Relaxed surfaces of CsBeAl2SbTe3 (C2221)

Miller indices refer to the conventional cell with roughly a = 5.9 Å, b = 27.4 Å, c = 5.9 Å. A slab's termination, or an adsorbate's site, needn't be the most stable one. Unless it was free, the lattice is the bulk crystal's, which may come from another functional.

A (010) slab (4 Al, 2 Be, 2 Cs, 2 Sb and 6 Te atoms), relaxed in r2SCAN+rVV10:
16
Lattice="5.86 0 0 0 5.884 0 0 0 30.0979" pbc="T T F"
Cs 4.395 0 8.375
Te 1.465 0 10.46
Te 4.395 2.942 10.476
Al 5.837 1.437 12.07
Al 2.953 4.447 12.07
Sb 4.395 0 13.714
Te 1.465 2.942 13.69
Be 2.93 1.422 15.049
Be 0 4.462 15.049
Sb 1.465 0 16.384
Te 4.395 2.942 16.408
Al 0.023 1.437 18.028
Al 2.907 4.447 18.028
Te 4.395 0 19.638
Te 1.465 2.942 19.622
Cs 1.465 0 21.723

A (150) slab (12 Al, 6 Be, 6 Cs, 6 Sb and 18 Te atoms), relaxed in r2SCAN+rVV10:
48
Lattice="5.86 0 0 0 20.0859 0 0 0 26.9552" pbc="T T F"
Te 1.714 17.23 7.898
Sb 1.412 5.172 8.067
Cs 1.501 13.428 8.068
Te 1.63 1.352 8.314
Te 1.111 9.64 8.396
Al 0.239 7.352 8.901
Al 0.455 19.226 8.874
Be 0.308 3.259 8.966
Te 4.49 14.881 10.004
Al 3.031 17.027 10.151
Cs 4.162 11.012 10.288
Al 2.665 5.238 10.386
Be 2.888 1.074 10.478
Te 4.316 3.091 10.507
Sb 4.378 19.217 10.581
Te 4.19 7.349 10.679
Te 1.41 12.725 12.043
Al 5.779 14.83 12.295
Te 1.491 17.004 12.395
Sb 1.445 0.889 12.46
Cs 1.314 9.018 12.457
Be 0.007 19.028 12.518
Al 5.819 3.026 12.749
Te 1.386 5.202 12.714
Te 4.316 10.575 14.241
Al 2.889 12.751 14.206
Be 2.937 16.835 14.438
Cs 4.244 6.759 14.498
Sb 4.375 14.888 14.495
Te 4.421 18.859 14.56
Al 2.849 0.947 14.66
Te 4.34 3.052 14.912
Te 1.26 8.428 16.276
Te 1.386 12.686 16.448
Sb 1.448 16.646 16.374
Be 5.818 14.703 16.477
Al 5.595 10.539 16.569
Cs 1.232 4.765 16.667
Al 0.101 18.836 16.804
Te 1.56 0.896 16.951
Be 3.238 12.518 17.989
Al 3.169 8.425 18.054
Al 3.385 16.637 18.081
Te 4.041 6.137 18.559
Te 4.561 14.425 18.641
Cs 4.431 2.348 18.887
Sb 4.342 10.604 18.889
Te 4.644 18.632 19.057

A (010) slab (8 Al, 4 Be, 4 Cs, 4 Sb and 12 Te atoms), relaxed in r2SCAN+rVV10 with the first 18 atoms held:
32
Lattice="5.86 0 0 0 5.884 0 0 0 43.775" pbc="T T F"
Be 2.93 1.454 15.049
Be 0 4.43 15.049
Sb 1.465 0 16.307
Te 4.395 2.942 16.387
Al 0.041 1.41 17.944
Al 2.889 4.474 17.944
Te 4.395 0 19.534
Te 1.465 2.942 19.501
Cs 1.465 0 21.908
Cs 4.395 2.942 21.867
Te 1.465 2.942 24.241
Te 4.395 0 24.274
Al 2.971 1.532 25.831
Al 5.819 4.352 25.831
Te 1.465 0 27.388
Sb 4.395 2.942 27.468
Be 0 1.488 28.726
Be 2.93 4.396 28.726
Cs 4.395 0 8.364
Te 1.465 0 10.445
Te 4.395 2.942 10.473
Al 5.834 1.425 12.061
Al 2.956 4.459 12.061
Sb 4.395 0 13.717
Te 1.465 2.942 13.668
Te 4.395 0 30.107
Sb 1.465 2.942 30.058
Al 2.904 1.517 31.714
Al 0.026 4.367 31.714
Te 1.465 0 33.302
Te 4.395 2.942 33.33
Cs 1.465 2.942 35.411
